Relaxed surfaces of LiNaO2Ca4Sb2 (I4/mmm)

Miller indices refer to the conventional cell with roughly a = 6.7 Å, c = 9.0 Å. A slab's termination, or an adsorbate's site, needn't be the most stable one. Unless it was free, the lattice is the bulk crystal's, which may come from another functional.

A (110) slab (12 Ca, 3 Li, 3 Na, 6 O and 6 Sb atoms), relaxed in r2SCAN+rVV10 with the first 10 atoms held:
30
Lattice="6.5245 0 0 -0.3976 6.5124 0 0 0 26.9" pbc="T T F"
Ca 1.532 1.628 12.262
Sb 4.794 1.628 12.262
Sb 1.333 4.884 12.262
Ca 4.595 4.884 12.262
Li 0 0 14.638
Ca 3.262 0 14.638
O 1.451 1.543 14.638
Ca -0.199 3.256 14.638
Na 3.063 3.256 14.638
O 4.676 4.97 14.638
Ca 1.574 1.673 7.481
Ca 4.553 4.84 7.481
Sb 4.808 1.615 7.562
Sb 1.319 4.897 7.562
Na 0 0 9.809
Li 3.063 3.256 9.801
Ca 3.262 0 9.87
O 1.619 1.721 9.899
Ca -0.199 3.256 9.87
O 4.508 4.791 9.899
Ca 1.504 1.599 16.994
Ca 4.623 4.914 16.994
Sb 4.789 1.633 17.116
Sb 1.338 4.879 17.116
Li 3.063 3.256 19.094
O 1.633 1.736 19.278
O 4.494 4.776 19.278
Ca 3.262 0 19.425
Ca -0.199 3.256 19.425
Na 0 0 19.456

A (100) slab (16 Ca, 4 Li, 4 Na, 8 O and 8 Sb atoms), relaxed in r2SCAN+rVV10:
40
Lattice="6.7203 0 0 0 8.9415 0 0 0 28.4607" pbc="T T F"
Ca 1.681 2.116 7.855
Ca 1.681 6.826 7.855
Sb 3.244 4.471 8.993
Na 6.512 4.471 9.098
Sb 3.312 0 9.186
O 0.153 2.083 9.328
O 0.153 6.859 9.328
Li 0.094 0 9.55
Ca 5.004 2.23 10.652
Ca 5.004 6.711 10.652
Ca 1.671 2.334 11.026
Ca 1.671 6.608 11.026
Na 3.342 0 12.515
Sb 6.697 0 12.538
O 3.376 2.387 12.561
Li 3.495 4.471 12.649
Sb 6.628 4.471 12.554
O 3.376 6.555 12.561
Ca 5.054 2.207 14.156
Ca 5.054 6.735 14.156
Ca 1.694 2.264 14.304
Ca 1.694 6.678 14.304
Li 0.135 0 15.811
Sb 3.268 0 15.907
O 0.016 2.084 15.899
Sb 3.336 4.471 15.923
Na 6.702 4.471 15.945
O 0.016 6.857 15.899
Ca 5.031 2.137 17.435
Ca 5.031 6.804 17.435
Ca 1.644 2.241 17.808
Ca 1.644 6.701 17.808
Li 3.454 4.471 18.911
O 3.514 2.388 19.133
O 3.514 6.553 19.133
Sb 6.672 4.471 19.275
Na 3.152 0 19.362
Sb 6.604 0 19.468
Ca 5.042 2.355 20.605
Ca 5.042 6.587 20.605

A (112) slab (16 Ca, 4 Li, 4 Na, 8 O and 8 Sb atoms), relaxed in r2SCAN+rVV10 with the first 16 atoms held:
40
Lattice="6.5245 0 0 0 9.504 0 0 0 28.0447" pbc="T T F"
O 5.471 0 12.309
Sb 2.128 2.376 12.394
Ca 5.39 2.376 12.394
Sb 2.128 7.128 12.394
Ca 5.39 7.128 12.394
O 5.31 4.752 12.48
Ca 0.596 0 14.022
Na 3.859 0 14.022
Ca 0.596 4.752 14.022
Li 3.859 4.752 14.022
O 2.407 4.752 15.565
O 2.247 0 15.736
Ca 2.327 2.376 15.65
Sb 5.589 2.376 15.65
Ca 2.327 7.128 15.65
Sb 5.589 7.128 15.65
Na 3.569 0 7.612
Ca 0.111 0 7.912
Sb 5.169 2.346 9.018
Sb 5.169 7.158 9.018
O 1.882 0 9.055
Ca 1.889 2.626 9.133
Ca 1.889 6.878 9.133
O 2.036 4.752 9.383
Ca 3.634 0 10.739
Na 0.258 4.752 10.667
Ca 3.704 4.752 10.773
Li 0.337 0 10.904
Li 0.609 0 17.05
Ca 4.109 4.752 17.172
Na 0.833 4.752 17.295
Ca 3.855 0 17.46
O 5.844 0 18.451
Ca 5.948 2.102 18.9
Ca 5.948 7.402 18.9
Sb 2.648 2.49 19.075
O 5.868 4.752 19.146
Sb 2.648 7.014 19.075
Li 4.237 4.752 19.939
Ca 1.128 4.752 20.344

A (114) slab (24 Ca, 6 Li, 6 Na, 12 O and 12 Sb atoms), relaxed in r2SCAN+rVV10 with the first 24 atoms held:
60
Lattice="9.504 0 0 4.752 10.503 0 0 0 27.1565" pbc="T T F"
Ca 4.752 0.705 11.555
Ca 9.504 0.705 11.555
Sb 7.128 5.956 11.555
Sb 11.88 5.956 11.555
O 4.752 9.008 12.461
Na 4.752 3.806 12.567
Li 9.504 3.806 12.567
Ca 7.128 9.058 12.567
Ca 11.88 9.058 12.567
O 9.504 9.107 12.673
Sb 2.376 1.656 13.578
Sb 7.128 1.656 13.578
Ca 4.752 6.908 13.578
Ca 9.504 6.908 13.578
O 9.504 4.708 14.483
Ca 2.376 4.758 14.59
Ca 7.128 4.758 14.59
Na 4.752 10.009 14.59
Li 9.504 10.009 14.59
O 4.752 4.807 14.696
Ca 4.752 2.608 15.601
Ca 9.504 2.608 15.601
Sb 7.128 7.859 15.601
Sb 11.88 7.859 15.601
Sb 7.097 4.053 7.597
Ca 4.744 9.245 7.939
Ca 7.516 7.118 8.243
Na 9.231 1.997 8.348
Li 5.134 1.947 8.684
O 9.606 6.907 8.672
O 4.559 7.288 8.709
Ca 11.713 7.352 8.714
Sb 7.137 10.337 9.386
Ca 4.911 5.138 9.464
Sb 11.858 10.328 9.521
Ca 9.385 4.98 9.675
O 4.712 2.831 10.434
Na 9.405 8.27 10.462
Ca 2.389 2.806 10.64
Ca 7.133 2.884 10.579
O 9.56 2.896 10.685
Li 4.789 8.04 10.662
O 4.803 0.361 16.463
Ca 7.075 0.513 16.534
Ca 2.514 0.414 16.581
Li 4.854 5.672 16.594
Na 9.436 5.735 16.553
O 9.434 0.501 16.673
Ca 4.866 8.839 17.514
Sb 2.304 3.484 17.615
Ca 9.367 8.688 17.732
Sb 7.096 3.515 17.776
O 4.697 6.758 18.236
Li 9.929 1.253 18.363
Ca 12.081 6.412 18.424
O 9.728 6.554 18.681
Ca 6.768 6.645 18.791
Na 4.359 1.752 19.156
Ca 9.51 4.525 19.348
Sb 7.059 9.783 19.556

A (111) slab (20 Ca, 5 Li, 5 Na, 10 O and 10 Sb atoms), relaxed in r2SCAN+rVV10 with the first 16 atoms held:
50
Lattice="9.504 0 0 4.752 10.1258 0 0 0 25.5656" pbc="T T F"
O 9.504 9.766 11.706
Ca 4.752 4.807 11.761
Ca 9.504 4.807 11.761
Ca 7.128 9.87 11.761
Ca 11.88 9.87 11.761
O 4.752 9.973 11.816
Na 4.752 1.718 12.81
Li 9.504 1.718 12.81
Sb 7.128 6.781 12.81
Sb 11.88 6.781 12.81
O 9.504 3.588 13.804
Ca 2.376 3.692 13.859
Ca 7.128 3.692 13.859
O 4.752 3.795 13.914
Ca 4.752 8.755 13.859
Ca 9.504 8.755 13.859
Ca 2.387 1.797 7.537
Ca 7.117 1.797 7.537
O 9.504 2.014 7.671
O 4.752 2.179 7.807
Ca 9.504 7.478 7.83
Sb 7.089 8.983 8.617
Sb 11.919 8.983 8.617
Na 9.504 3.896 8.753
Li 4.752 3.755 8.907
O 9.504 6.029 9.49
Ca 4.752 0.787 9.594
Ca 9.504 0.825 9.589
O 4.752 5.638 9.711
Ca 6.986 6.023 9.676
Ca 12.022 6.023 9.676
Na 4.752 7.935 10.517
Sb 2.364 2.852 10.675
Sb 7.14 2.852 10.675
Li 9.504 7.998 10.815
Na 9.504 5.683 14.854
Sb 2.428 0.564 15.103
Sb 7.076 0.564 15.103
Li 4.752 5.65 15.142
O 4.752 7.638 15.774
Ca 9.504 2.716 15.935
Ca 6.99 7.476 15.921
Ca 12.018 7.476 15.921
Ca 4.752 2.802 16.039
O 9.504 7.695 16.214
Li 9.504 9.509 16.551
Sb 2.367 4.586 16.959
Sb 7.137 4.586 16.959
Na 4.752 9.594 16.954
Ca 9.504 6.141 17.871

A (001) slab (48 Ca, 12 Li, 12 Na, 24 O and 24 Sb atoms), relaxed in r2SCAN+rVV10:
120
Lattice="9.504 0 0 0 19.008 0 0 0 28.4322" pbc="T T F"
Na 4.326 0.45 6.604
Na 9.078 4.302 6.604
Sb 7.163 6.987 7.537
Sb 2.411 16.773 7.537
Li 0.182 0.375 7.622
Sb 7.048 2.187 7.595
Sb 2.296 2.565 7.595
Li 4.934 4.377 7.622
Ca 7.184 9.353 9.547
Ca 2.432 14.407 9.547
Ca 4.91 7.073 9.648
Ca 0.158 16.687 9.648
Ca 2.406 0.091 9.667
Ca 4.728 2.31 9.715
Ca 9.48 2.442 9.715
Ca 7.158 4.661 9.667
O 4.717 4.762 9.651
Ca 9.382 7.001 9.716
O 0.096 9.615 9.733
O 4.848 14.145 9.733
Ca 4.63 16.759 9.716
O 9.469 18.998 9.651
Ca 7.098 0.13 9.84
Ca 2.346 4.622 9.84
O 4.712 9.551 9.883
Ca 0.026 11.91 9.924
Ca 4.778 11.85 9.924
O 9.464 14.209 9.883
Ca 2.397 9.462 9.96
Ca 7.149 14.298 9.96
O 0.015 4.768 10.059
O 4.767 18.992 10.059
Sb 2.401 7.112 11.926
Sb 7.137 11.823 11.885
Sb 2.385 11.937 11.885
Sb 7.153 16.648 11.926
Na 0.034 0.019 11.968
Li 4.715 0.043 12.016
Na 4.786 4.733 11.968
Li 9.467 4.709 12.016
Sb 7.114 7.149 12
Li 4.887 9.374 11.973
Na 9.429 9.422 11.991
Na 4.677 14.338 11.991
Li 0.135 14.386 11.973
Sb 2.362 16.611 12
Sb 2.385 2.362 12.11
Sb 7.137 2.39 12.11
O 0.016 4.764 14.13
O 4.756 9.497 14.069
O 0.004 14.263 14.069
O 4.768 18.996 14.13
Ca 7.142 0 14.239
Ca 0.009 2.373 14.244
Ca 4.761 2.379 14.244
Ca 2.39 4.752 14.239
Ca 7.133 4.779 14.2
Ca 4.779 7.128 14.216
Ca 9.49 7.128 14.216
Ca 2.39 9.504 14.193
Ca 7.133 9.477 14.233
Ca 0.009 11.883 14.189
Ca 4.761 11.877 14.189
Ca 2.381 14.283 14.233
Ca 7.142 14.256 14.193
Ca 0.027 16.632 14.216
Ca 4.738 16.632 14.216
Ca 2.381 18.981 14.2
O 0.016 9.492 14.302
O 4.768 14.268 14.302
O 4.756 4.759 14.364
O 0.004 19.001 14.364
Sb 2.385 11.894 16.322
Sb 7.137 11.866 16.322
Na 9.429 4.834 16.441
Sb 7.114 7.107 16.432
Li 9.467 9.547 16.416
Li 4.715 14.213 16.416
Sb 2.362 16.653 16.432
Na 4.677 18.926 16.441
Sb 2.385 2.319 16.547
Sb 7.137 2.433 16.547
Li 4.887 4.882 16.459
Sb 2.401 7.144 16.507
Na 4.786 9.523 16.464
Na 0.034 14.237 16.464
Sb 7.153 16.616 16.507
Li 0.135 18.878 16.459
O 0.015 9.488 18.373
O 4.767 14.272 18.373
O 9.464 0.047 18.549
Ca 0.026 2.346 18.508
Ca 4.778 2.406 18.508
O 4.712 4.705 18.549
Ca 2.397 4.794 18.472
Ca 7.149 18.966 18.472
Ca 2.346 9.634 18.592
Ca 7.098 14.126 18.592
O 4.848 0.111 18.699
O 0.096 4.641 18.699
Ca 9.382 7.255 18.716
Ca 9.48 11.814 18.717
Ca 4.728 11.946 18.717
Ca 4.63 16.505 18.716
Ca 4.91 7.183 18.785
O 4.717 9.494 18.782
Ca 7.158 9.595 18.765
Ca 2.406 14.165 18.765
O 9.469 14.266 18.782
Ca 0.158 16.577 18.785
Ca 7.184 4.903 18.886
Ca 2.432 18.857 18.886
Li 4.934 9.879 20.81
Sb 2.296 11.691 20.837
Sb 7.048 12.069 20.837
Li 0.182 13.881 20.81
Sb 7.163 7.269 20.895
Sb 2.411 16.491 20.895
Na 9.078 9.954 21.828
Na 4.326 13.806 21.828
